Relaxed structures: Pm-3m TaIr3(100) on P42/mnm MgH2(110)

5 cells of TaIr3(100) on 4 of MgH2(110), with [02-1] along [1-12]; the film is strained by +2.8% and −2.8% in the plane and +0.2% along its normal. The learned potential PET-MAD placed the film on the substrate, for up to three pairs of terminations. DFT then relaxed up to 6 Å on each side of the interface, with the rest of the substrate held and the rest of the film rigid, and the same atoms of each slab alone.

The interface (96 H, 45 Ir, 48 Mg and 15 Ta atoms), relaxed in r2SCAN+rVV10:
204
Lattice="5.9754 6.3181 0 -5.9754 6.3181 0 0 0 43.2" pbc="T T F"
H -5.964 6.309 7.181
H -2.976 6.309 7.181
H 0.012 6.309 7.181
H 2.999 6.309 7.181
Mg -4.472 6.31 8.278
Mg -1.484 6.31 8.278
Mg 1.504 6.31 8.278
Mg 4.491 6.31 8.278
H -1.49 1.965 8.413
H 1.497 1.965 8.413
H -1.491 4.335 8.392
H 1.497 4.335 8.392
H -1.49 8.283 8.413
H 1.497 8.283 8.413
H -1.491 10.653 8.392
H 1.497 10.653 8.392
Mg 0.005 3.152 8.639
Mg -2.983 9.47 8.639
Mg 0.005 9.47 8.639
Mg 2.992 9.47 8.639
H -2.987 6.309 9.695
H 0.001 6.309 9.695
H 2.989 6.309 9.695
H 0.001 12.627 9.695
H -2.986 3.158 10.482
H 0.001 3.158 10.482
H -2.986 9.476 10.482
H 0.001 9.476 10.482
Mg -2.986 6.312 11.61
Mg 0.002 6.312 11.61
Mg 2.99 6.312 11.61
Mg 0.002 12.63 11.61
Mg -1.494 3.153 11.717
Mg 1.494 3.153 11.717
H -4.481 5.068 11.684
H -1.493 5.068 11.684
H 1.495 5.068 11.684
H 4.482 5.068 11.684
H -4.481 7.557 11.678
H -1.493 7.557 11.678
H 1.495 7.557 11.678
H 4.482 7.557 11.678
Mg -1.494 9.471 11.717
Mg 1.494 9.471 11.717
H -2.988 3.159 12.894
H 0 3.159 12.894
H 2.988 3.159 12.894
H 0 9.477 12.894
H 0 0 13.586
H -2.988 6.318 13.586
H 0 6.318 13.586
H 2.988 6.318 13.586
H -1.494 1.926 14.82
H 1.494 1.926 14.82
Mg -2.988 3.159 14.82
Mg 0 3.159 14.82
Mg 2.988 3.159 14.82
H -1.494 4.392 14.82
H 1.494 4.392 14.82
Mg -4.481 6.318 14.82
Mg -1.494 6.318 14.82
Mg 1.494 6.318 14.82
Mg 4.481 6.318 14.82
H -1.494 8.244 14.82
H 1.494 8.244 14.82
Mg 0 9.477 14.82
H -1.494 10.71 14.82
H 1.494 10.71 14.82
H 0 0 16.053
H -2.988 6.318 16.053
H 0 6.318 16.053
H 2.988 6.318 16.053
H -2.988 3.159 16.746
H 0 3.159 16.746
H 2.988 3.159 16.746
H 0 9.477 16.746
Mg 0 0 17.979
Mg -1.494 3.159 17.979
Mg 1.494 3.159 17.979
H -4.481 5.085 17.979
H -1.494 5.085 17.979
H 1.494 5.085 17.979
H 4.481 5.085 17.979
Mg -2.988 6.318 17.979
Mg 0 6.318 17.979
Mg 2.988 6.318 17.979
H -4.481 7.551 17.979
H -1.494 7.551 17.979
H 1.494 7.551 17.979
H 4.481 7.551 17.979
Mg -1.494 9.477 17.979
Mg 1.494 9.477 17.979
H -2.988 3.159 19.212
H 0 3.159 19.212
H 2.988 3.159 19.212
H 0 9.477 19.212
H 0 0 19.905
H -2.988 6.318 19.905
H 0 6.318 19.905
H 2.988 6.318 19.905
H -1.488 8.244 21.025
H -1.53 1.915 21.073
H 1.494 1.907 21.126
Mg -0.018 3.114 21.094
H -1.489 4.382 21.066
H 1.49 4.362 21.071
Mg 4.477 6.321 21.102
H 1.502 8.217 21.074
Mg -2.973 9.436 21.092
Mg -0.007 9.437 21.095
Mg 2.974 9.457 21.112
H -1.494 10.711 21.137
H 1.479 10.699 21.096
Mg -4.47 6.292 21.244
Mg -1.49 6.325 21.154
Mg 1.512 6.291 21.193
H -0.12 0.251 22.414
H -2.919 6.61 22.422
H 0.022 6.646 22.4
H 3.097 6.265 22.483
H -0.059 2.769 23.014
H -2.868 9.313 23.041
H 2.862 9.322 23.033
H -0.12 9.468 22.989
H -1.434 4.91 23.395
H 1.42 4.894 23.406
H -4.521 5.303 23.378
Mg 1.499 3.19 24.063
Mg -1.582 3.147 24.233
Mg 0.016 5.929 24.161
Mg 1.325 9.955 24.173
Mg 0.081 0.23 24.304
Mg -2.888 5.765 24.271
Mg 3.073 5.581 24.356
Mg -1.424 9.204 24.391
H 4.171 7.312 24.622
H -0.78 11.118 24.631
H -1.576 7.18 24.703
H 1.623 6.771 24.91
H 0.449 8.317 24.853
H -0.108 3.749 25.373
H -4.625 7.579 25.377
H -2.997 8.566 25.518
H 3.052 8.687 25.483
Ir -1.942 7.388 26.333
Ir 4.019 7.424 26.3
Ir -0.784 11.232 26.314
Ir 0.423 2.406 26.399
Ir 2.793 3.698 26.422
Ir -3.21 3.76 26.419
Ir -0.775 4.933 26.515
Ir -4.344 6.16 26.473
Ir 1.581 6.237 26.456
Ir 0.436 8.706 26.452
Ta -0.194 0.502 28.228
Ta -1.378 9.344 28.226
Ir -1.382 2.986 28.308
Ta 1.018 4.275 28.264
Ta -2.57 5.564 28.306
Ir 3.414 5.572 28.268
Ir -0.19 6.833 28.338
Ir -3.747 8.075 28.309
Ta 2.224 8.09 28.252
Ir 0.976 10.612 28.31
Ir 0.415 2.391 30.271
Ir -3.175 3.667 30.268
Ir 2.804 3.663 30.27
Ir -0.777 4.921 30.268
Ir -4.377 6.193 30.271
Ir 1.618 6.191 30.268
Ir -1.975 7.457 30.284
Ir 4.002 7.457 30.283
Ir 0.413 8.721 30.28
Ir -0.788 11.243 30.277
Ta -0.184 0.504 32.163
Ir -1.379 3.031 32.209
Ta 1.011 4.295 32.163
Ta -2.574 5.559 32.163
Ir 3.401 5.558 32.209
Ir -0.184 6.822 32.209
Ir -3.769 8.086 32.209
Ta 2.206 8.086 32.163
Ta -1.379 9.349 32.163
Ir 1.011 10.613 32.209
Ir 0.414 2.395 34.178
Ir -3.171 3.658 34.178
Ir 2.803 3.662 34.166
Ir -0.782 4.925 34.166
Ir -4.367 6.189 34.166
Ir 1.609 6.186 34.178
Ir -1.976 7.449 34.178
Ir 3.999 7.452 34.166
Ir 0.413 8.716 34.166
Ir -0.781 11.24 34.178
Ta -0.184 0.504 36.052
Ir -1.375 3.024 36.059
Ta 1.011 4.295 36.052
Ta -2.574 5.558 36.052
Ir 3.405 5.551 36.059
Ir -0.18 6.815 36.059
Ir -3.765 8.079 36.059
Ta 2.207 8.086 36.052
Ta -1.379 9.349 36.052
Ir 1.015 10.606 36.059

The strained slab of Pm-3m TaIr3(100) alone (45 Ir and 15 Ta atoms), relaxed in r2SCAN+rVV10:
60
Lattice="5.9754 6.3181 0 -5.9754 6.3181 0 0 0 23.04" pbc="T T F"
Ir 0.415 2.385 6.734
Ir -3.17 3.649 6.734
Ir 2.805 3.649 6.738
Ir -0.78 4.913 6.738
Ir -4.365 6.176 6.738
Ir 1.61 6.176 6.734
Ir -1.975 7.44 6.734
Ir 4.001 7.44 6.738
Ir 0.415 8.704 6.738
Ir -0.78 11.231 6.734
Ta -0.182 0.49 8.478
Ta 1.013 4.281 8.478
Ta -2.573 5.545 8.478
Ta 2.208 8.072 8.477
Ta -1.378 9.335 8.478
Ir -1.378 3.018 8.59
Ir 3.403 5.545 8.59
Ir -0.183 6.809 8.59
Ir -3.768 8.072 8.59
Ir 1.012 10.6 8.59
Ir 0.415 2.386 10.53
Ir -3.17 3.649 10.53
Ir 2.805 3.649 10.531
Ir -0.78 4.913 10.531
Ir -4.365 6.177 10.531
Ir 1.61 6.176 10.53
Ir -1.975 7.44 10.53
Ir 4 7.44 10.531
Ir 0.415 8.704 10.531
Ir -0.78 11.231 10.53
Ta -0.183 0.491 12.424
Ta 1.012 4.282 12.424
Ta -2.573 5.545 12.424
Ta 2.207 8.072 12.424
Ta -1.378 9.336 12.424
Ir -1.378 3.018 12.47
Ir 3.403 5.545 12.47
Ir -0.183 6.809 12.47
Ir -3.768 8.072 12.47
Ir 1.012 10.599 12.47
Ir 0.415 2.381 14.438
Ir -3.17 3.645 14.438
Ir 2.805 3.648 14.427
Ir -0.78 4.912 14.427
Ir -4.365 6.175 14.427
Ir 1.61 6.172 14.438
Ir -1.975 7.436 14.438
Ir 4 7.439 14.427
Ir 0.415 8.703 14.427
Ir -0.78 11.226 14.438
Ta -0.182 0.491 16.313
Ir -1.374 3.011 16.32
Ta 1.013 4.281 16.313
Ta -2.572 5.545 16.313
Ir 3.407 5.538 16.32
Ir -0.179 6.802 16.32
Ir -3.764 8.065 16.32
Ta 2.208 8.072 16.313
Ta -1.377 9.336 16.313
Ir 1.017 10.592 16.32

The interface (96 H, 45 Ir, 48 Mg and 15 Ta atoms), relaxed in r2SCAN+rVV10:
204
Lattice="5.9754 6.3181 0 -5.9754 6.3181 0 0 0 43.2" pbc="T T F"
H -5.964 6.309 7.049
H -2.976 6.309 7.049
H 0.012 6.309 7.049
H 2.999 6.309 7.049
Mg -4.472 6.31 8.146
Mg -1.484 6.31 8.146
Mg 1.504 6.31 8.146
Mg 4.491 6.31 8.146
H -1.49 1.965 8.28
H 1.497 1.965 8.28
H -1.491 4.335 8.26
H 1.497 4.335 8.26
H -1.49 8.283 8.28
H 1.497 8.283 8.28
H -1.491 10.653 8.26
H 1.497 10.653 8.26
Mg 0.005 3.152 8.507
Mg -2.983 9.47 8.507
Mg 0.005 9.47 8.507
Mg 2.992 9.47 8.507
H -2.987 6.309 9.563
H 0.001 6.309 9.563
H 2.989 6.309 9.563
H 0.001 12.627 9.563
H -2.986 3.158 10.35
H 0.001 3.158 10.35
H -2.986 9.476 10.35
H 0.001 9.476 10.35
Mg -2.986 6.312 11.478
Mg 0.002 6.312 11.478
Mg 2.99 6.312 11.478
H -4.481 7.557 11.546
H -1.493 7.557 11.546
H 1.495 7.557 11.546
H 4.482 7.557 11.546
Mg 0.002 12.63 11.478
Mg -1.494 3.153 11.585
Mg 1.494 3.153 11.585
H -4.481 5.068 11.552
H -1.493 5.068 11.552
H 1.495 5.068 11.552
H 4.482 5.068 11.552
Mg -1.494 9.471 11.585
Mg 1.494 9.471 11.585
H -2.988 3.159 12.762
H 0 3.159 12.762
H 2.988 3.159 12.762
H 0 9.477 12.762
H 0 0 13.454
H -2.988 6.318 13.454
H 0 6.318 13.454
H 2.988 6.318 13.454
H -1.494 1.926 14.688
H 1.494 1.926 14.688
Mg -2.988 3.159 14.688
Mg 0 3.159 14.688
Mg 2.988 3.159 14.688
H -1.494 4.392 14.688
H 1.494 4.392 14.688
Mg -4.481 6.318 14.688
Mg -1.494 6.318 14.688
Mg 1.494 6.318 14.688
Mg 4.481 6.318 14.688
H -1.494 8.244 14.688
H 1.494 8.244 14.688
Mg 0 9.477 14.688
H -1.494 10.71 14.688
H 1.494 10.71 14.688
H 0 0 15.921
H -2.988 6.318 15.921
H 0 6.318 15.921
H 2.988 6.318 15.921
H -2.988 3.159 16.613
H 0 3.159 16.613
H 2.988 3.159 16.613
H 0 9.477 16.613
Mg 0 0 17.847
Mg -1.494 3.159 17.847
Mg 1.494 3.159 17.847
H -4.481 5.085 17.847
H -1.494 5.085 17.847
H 1.494 5.085 17.847
H 4.481 5.085 17.847
Mg -2.988 6.318 17.847
Mg 0 6.318 17.847
Mg 2.988 6.318 17.847
H -4.481 7.551 17.847
H -1.494 7.551 17.847
H 1.494 7.551 17.847
H 4.481 7.551 17.847
Mg -1.494 9.477 17.847
Mg 1.494 9.477 17.847
H -2.988 3.159 19.08
H 0 3.159 19.08
H 2.988 3.159 19.08
H 0 9.477 19.08
H 0 0 19.773
H -2.988 6.318 19.773
H 0 6.318 19.773
H 2.988 6.318 19.773
Mg 0.014 3.151 20.927
Mg 2.938 9.449 20.948
H -1.52 1.924 21.01
H 1.542 1.935 20.953
Mg 3.02 3.197 20.966
H -1.52 4.354 20.984
H 1.503 4.394 20.972
Mg -4.453 6.333 21.038
Mg -1.488 6.299 21.021
Mg 4.481 6.331 21.027
H 1.446 8.228 20.96
H -1.5 8.265 21.03
Mg -0.005 9.481 20.995
H -1.459 10.733 20.965
H 1.497 10.702 21.016
Mg 1.467 6.302 21.055
H -2.932 6.301 22.234
H 2.97 6.334 22.258
H -0.058 6.464 22.323
H 0.032 12.402 22.302
H 0.07 3.006 22.767
H 3.208 3.484 22.919
H 2.694 9.191 22.921
H 0.005 9.544 23.019
H -4.294 7.595 23.4
H -1.64 4.88 23.459
H 1.529 5.016 23.523
H 4.461 7.539 23.521
Mg -1.59 3.03 23.754
Mg 1.624 3.095 23.963
Mg 0.121 0.535 24.087
Mg -0.071 5.57 24.211
Mg -2.874 6.414 24.185
Mg 2.865 6.439 24.188
Mg -1.391 10 24.209
Mg 1.405 9.289 24.32
H -3.953 4.841 24.635
H 4.607 5.614 24.649
H 1.088 7.258 24.619
H -2.477 8.33 24.694
H -0.094 3.562 24.8
H -2.736 3.289 25.386
H 2.838 3.83 25.367
H -0.39 8.536 25.488
Ta -3.793 4.799 26.533
Ta -0.164 3.422 26.611
Ir 2.226 4.703 26.616
Ta 4.657 5.902 26.565
Ir -1.367 5.96 26.621
Ir -4.97 7.225 26.617
Ta 1.022 7.17 26.558
Ta -2.565 8.384 26.564
Ir 3.409 8.461 26.566
Ir -0.154 9.716 26.61
Ir -0.777 1.523 28.492
Ir 1.626 2.789 28.513
Ir -1.973 4.059 28.503
Ir 0.432 5.314 28.495
Ir -3.165 6.582 28.516
Ir 2.823 6.58 28.48
Ir -0.763 7.839 28.536
Ir 1.636 9.099 28.506
Ir -1.96 10.354 28.504
Ir 0.428 11.616 28.507
Ta -0.173 3.419 30.475
Ta -3.754 4.673 30.484
Ir 2.222 4.68 30.469
Ir -1.367 5.945 30.473
Ta 4.606 5.945 30.481
Ir -4.955 7.209 30.472
Ta 1.037 7.208 30.478
Ta -2.56 8.473 30.485
Ir 3.421 8.473 30.468
Ir -0.166 9.731 30.466
Ir -0.767 1.52 32.407
Ir 1.623 2.786 32.396
Ir -1.962 4.049 32.396
Ir 0.428 5.311 32.407
Ir -3.157 6.575 32.407
Ir 2.818 6.577 32.396
Ir -0.767 7.84 32.396
Ir 1.623 9.102 32.407
Ir -1.962 10.365 32.407
Ir 0.428 11.631 32.396
Ta -0.167 3.418 34.415
Ta -3.753 4.682 34.415
Ir 2.223 4.681 34.374
Ir -1.362 5.944 34.374
Ta 4.613 5.945 34.415
Ir -4.948 7.208 34.374
Ta 1.028 7.209 34.415
Ta -2.558 8.472 34.415
Ir 3.418 8.472 34.374
Ir -0.167 9.735 34.374
Ir -0.763 1.523 36.212
Ir 1.628 2.783 36.194
Ir -1.957 4.047 36.194
Ir 0.432 5.314 36.212
Ir -3.153 6.577 36.212
Ir 2.823 6.574 36.194
Ir -0.762 7.838 36.194
Ir 1.628 9.104 36.212
Ir -1.958 10.368 36.212
Ir 0.433 11.628 36.194

The strained slab of Pm-3m TaIr3(100) alone (45 Ir and 15 Ta atoms), relaxed in r2SCAN+rVV10:
60
Lattice="5.9754 6.3181 0 -5.9754 6.3181 0 0 0 23.04" pbc="T T F"
Ta -0.167 3.412 6.731
Ta -3.752 4.676 6.731
Ir 2.224 4.673 6.732
Ir -1.361 5.937 6.732
Ta 4.613 5.939 6.731
Ir -4.946 7.201 6.732
Ta 1.028 7.203 6.731
Ta -2.557 8.467 6.731
Ir 3.419 8.464 6.732
Ir -0.166 9.728 6.732
Ir -0.764 1.515 8.6
Ir 1.626 2.779 8.627
Ir -1.959 4.043 8.627
Ir 0.431 5.306 8.6
Ir -3.154 6.57 8.6
Ir 2.821 6.57 8.627
Ir -0.764 7.833 8.627
Ir 1.626 9.097 8.6
Ir -1.959 10.361 8.6
Ir 0.431 11.624 8.627
Ta -0.166 3.411 10.602
Ta -3.752 4.675 10.602
Ir 2.224 4.675 10.574
Ir -1.361 5.938 10.574
Ta 4.614 5.938 10.602
Ir -4.947 7.202 10.574
Ta 1.029 7.202 10.602
Ta -2.557 8.465 10.602
Ir 3.419 8.465 10.574
Ir -0.166 9.729 10.574
Ir -0.764 1.514 12.514
Ir 1.626 2.78 12.503
Ir -1.959 4.044 12.503
Ir 0.431 5.305 12.514
Ir -3.154 6.569 12.514
Ir 2.821 6.571 12.503
Ir -0.764 7.834 12.503
Ir 1.626 9.096 12.514
Ir -1.959 10.36 12.514
Ir 0.431 11.625 12.503
Ta -0.165 3.412 14.522
Ta -3.75 4.676 14.522
Ir 2.225 4.675 14.481
Ir -1.36 5.939 14.481
Ta 4.615 5.939 14.522
Ir -4.945 7.202 14.481
Ta 1.03 7.203 14.522
Ta -2.555 8.467 14.522
Ir 3.421 8.466 14.481
Ir -0.165 9.729 14.481
Ir -0.76 1.517 16.319
Ir 1.631 2.777 16.301
Ir -1.955 4.041 16.301
Ir 0.435 5.308 16.319
Ir -3.15 6.572 16.319
Ir 2.826 6.568 16.301
Ir -0.76 7.832 16.301
Ir 1.63 9.099 16.319
Ir -1.955 10.362 16.319
Ir 0.436 11.623 16.301
